Relaxed structures: R-3m RbHoO2(0001) on P42/nmc ZrO2(001)

6 cells of RbHoO2(0001) on 5 of ZrO2(001), with [11-20] along [100]; the film is strained by +4.4% and +0.4% in the plane and −1.3% along its normal. The learned potential PET-MAD placed the film on the substrate, for up to three pairs of terminations. DFT then relaxed up to 6 Å on each side of the interface, with the rest of the substrate held and the rest of the film rigid, and the same atoms of each slab alone.

The interface (18 Ho, 106 O, 18 Rb and 35 Zr atoms), relaxed in r2SCAN+rVV10:
177
Lattice="3.5958 0 0 0 17.9792 0 0 0 53.76" pbc="T T F"
O 1.779 0.008 7.184
O 1.779 3.603 7.184
O 1.779 7.199 7.184
O 1.779 10.795 7.184
O 1.779 14.391 7.184
Zr 1.781 1.804 8.131
Zr 1.781 5.4 8.131
Zr 1.781 8.995 8.131
Zr 1.781 12.591 8.131
Zr 1.781 16.187 8.131
O 3.58 1.808 9.069
O 3.58 5.404 9.069
O 3.58 9 9.069
O 3.58 12.596 9.069
O 3.58 16.191 9.069
O 1.781 0.009 9.801
O 1.781 3.605 9.801
O 1.781 7.201 9.801
O 1.781 10.796 9.801
O 1.781 14.392 9.801
Zr 3.577 0.001 10.771
Zr 3.577 3.597 10.771
Zr 3.577 7.193 10.771
Zr 3.577 10.789 10.771
Zr 3.577 14.385 10.771
O 3.589 1.799 11.776
O 3.589 5.395 11.776
O 3.589 8.991 11.776
O 3.589 12.587 11.776
O 3.589 16.183 11.776
O 1.796 0 12.381
O 1.796 3.596 12.381
O 1.796 7.192 12.381
O 1.796 10.788 12.381
O 1.796 14.384 12.381
Zr 1.798 1.798 13.391
Zr 1.798 5.394 13.391
Zr 1.798 8.99 13.391
Zr 1.798 12.585 13.391
Zr 1.798 16.181 13.391
O 0 1.798 14.432
O 0 5.394 14.432
O 0 8.99 14.432
O 0 12.585 14.432
O 0 16.181 14.432
O 1.798 0 14.95
O 1.798 3.596 14.95
O 1.798 7.192 14.95
O 1.798 10.787 14.95
O 1.798 14.383 14.95
Zr 0 0 15.991
Zr 0 3.596 15.991
Zr 0 7.192 15.991
Zr 0 10.787 15.991
Zr 0 14.383 15.991
O 0 1.798 17.032
O 0 5.394 17.032
O 0 8.99 17.032
O 0 12.585 17.032
O 0 16.181 17.032
O 1.798 0 17.551
O 1.798 3.596 17.551
O 1.798 7.192 17.551
O 1.798 10.787 17.551
O 1.798 14.383 17.551
Zr 1.798 1.798 18.592
Zr 1.798 5.394 18.592
Zr 1.798 8.99 18.592
Zr 1.798 12.585 18.592
Zr 1.798 16.181 18.592
O 3.592 1.801 19.611
O 3.592 5.396 19.611
O 0.002 8.992 19.61
O 3.592 12.588 19.608
O 0.002 16.186 19.611
O 1.781 0.007 20.209
O 1.784 3.599 20.212
O 1.78 7.193 20.207
O 1.785 10.793 20.202
O 1.784 14.387 20.2
Zr 3.59 0.005 21.21
Zr 0.004 3.601 21.212
Zr 3.589 7.196 21.209
Zr 0.003 10.796 21.202
Zr 0.001 14.39 21.202
O 3.474 1.798 22.188
O 3.474 5.403 22.186
O 3.366 9 22.172
O 3.495 12.592 22.17
O 3.362 16.184 22.173
O 1.568 3.601 22.943
O 1.598 7.204 22.942
O 1.582 10.804 22.942
O 1.582 14.384 22.936
O 1.595 17.975 22.951
Zr 1.847 9.007 23.846
Zr 1.44 1.801 23.875
Zr 1.447 5.401 23.876
Zr 1.33 12.597 23.888
Zr 1.854 16.173 23.856
O 3.269 1.834 24.835
O 3.275 5.371 24.831
O 0.009 9.02 24.819
O 3.165 12.612 24.83
O 0.015 16.145 24.825
Rb 3.288 3.338 27.777
Rb 3.292 9.322 27.834
Rb 3.297 15.275 27.809
O 1.489 2.298 29.627
O 1.488 8.288 29.658
O 1.489 14.273 29.654
O 3.287 5.158 29.766
O 3.287 11.15 29.786
O 3.287 17.135 29.761
Ho 3.287 1.216 30.695
Ho 3.286 7.205 30.717
Ho 3.287 13.201 30.721
Ho 1.489 4.237 30.823
Ho 1.489 10.232 30.845
Ho 1.49 16.226 30.827
O 1.489 0.281 31.856
O 3.287 3.193 31.916
O 1.488 6.264 31.872
O 3.286 9.188 31.935
O 1.489 12.263 31.882
O 3.287 15.188 31.928
Rb 1.489 2.252 33.971
Rb 3.287 5.249 33.971
Rb 1.489 8.245 33.971
Rb 3.287 11.242 33.971
Rb 1.489 14.238 33.971
Rb 3.287 17.235 33.971
O 3.286 1.249 36.057
O 1.488 4.245 36.057
O 3.286 7.242 36.057
O 1.488 10.238 36.057
O 3.286 13.235 36.057
O 1.488 16.232 36.057
Ho 1.488 0.254 37.166
Ho 3.286 3.251 37.166
Ho 1.488 6.247 37.166
Ho 3.286 9.244 37.166
Ho 1.488 12.241 37.166
Ho 3.286 15.237 37.166
O 1.489 2.256 38.274
O 3.287 5.253 38.274
O 1.489 8.249 38.274
O 3.287 11.246 38.274
O 1.489 14.243 38.274
O 3.287 17.239 38.274
Rb 3.287 1.253 40.36
Rb 1.489 4.25 40.36
Rb 3.287 7.246 40.36
Rb 1.489 10.243 40.36
Rb 3.287 13.239 40.36
Rb 1.489 16.236 40.36
O 3.281 3.304 42.401
O 3.281 9.297 42.401
O 3.281 15.29 42.401
O 1.484 0.238 42.451
O 1.484 6.231 42.451
O 1.484 12.224 42.451
Ho 1.483 2.262 43.511
Ho 1.483 8.255 43.511
Ho 1.483 14.248 43.511
Ho 3.279 5.284 43.637
Ho 3.279 11.277 43.637
Ho 3.279 17.271 43.637
O 3.284 1.34 44.611
O 3.284 7.333 44.611
O 3.284 13.326 44.611
O 1.487 4.21 44.728
O 1.487 10.203 44.728
O 1.487 16.196 44.728
Rb 3.285 3.165 46.55
Rb 3.285 9.158 46.55
Rb 3.285 15.151 46.55

The strained slab of R-3m RbHoO2(0001) alone (18 Ho, 36 O and 18 Rb atoms), relaxed in r2SCAN+rVV10:
72
Lattice="3.5958 0 0 0 17.9792 0 0 0 32" pbc="T T F"
Rb 3.289 3.346 6.706
Rb 3.289 9.339 6.706
Rb 3.289 15.332 6.706
O 1.491 2.31 8.451
O 1.491 8.303 8.451
O 1.491 14.296 8.451
O 3.289 5.165 8.584
O 3.289 11.158 8.584
O 3.289 17.151 8.584
Ho 3.288 1.219 9.548
Ho 3.288 7.212 9.548
Ho 3.288 13.205 9.548
Ho 1.491 4.248 9.675
Ho 1.491 10.242 9.675
Ho 1.491 16.235 9.675
O 1.491 0.288 10.69
O 3.289 3.204 10.75
O 1.491 6.282 10.69
O 3.289 9.197 10.75
O 1.491 12.275 10.69
O 3.289 15.19 10.75
Rb 1.492 2.262 12.807
Rb 3.29 5.258 12.807
Rb 1.492 8.255 12.807
Rb 3.29 11.251 12.807
Rb 1.492 14.248 12.807
Rb 3.29 17.244 12.807
O 3.289 1.258 14.893
O 1.492 4.255 14.893
O 3.289 7.251 14.893
O 1.492 10.248 14.893
O 3.289 13.244 14.893
O 1.492 16.241 14.893
Ho 1.491 0.264 16.002
Ho 3.289 3.26 16.002
Ho 1.491 6.257 16.002
Ho 3.289 9.253 16.002
Ho 1.491 12.25 16.002
Ho 3.289 15.246 16.002
O 1.492 2.266 17.11
O 3.29 5.262 17.11
O 1.492 8.259 17.11
O 3.29 11.255 17.11
O 1.492 14.252 17.11
O 3.29 17.248 17.11
Rb 3.29 1.263 19.196
Rb 1.492 4.259 19.196
Rb 3.29 7.256 19.196
Rb 1.492 10.252 19.196
Rb 3.29 13.249 19.196
Rb 1.492 16.245 19.196
O 3.285 3.313 21.237
O 3.285 9.306 21.237
O 3.285 15.3 21.237
O 1.488 0.247 21.287
O 1.488 6.24 21.287
O 1.488 12.233 21.287
Ho 1.486 2.271 22.348
Ho 1.486 8.264 22.348
Ho 1.486 14.257 22.348
Ho 3.282 5.294 22.473
Ho 3.282 11.287 22.473
Ho 3.282 17.28 22.473
O 3.287 1.349 23.447
O 3.287 7.342 23.447
O 3.287 13.335 23.447
O 1.49 4.22 23.564
O 1.49 10.213 23.564
O 1.49 16.206 23.564
Rb 3.288 3.174 25.387
Rb 3.288 9.167 25.387
Rb 3.288 15.16 25.387
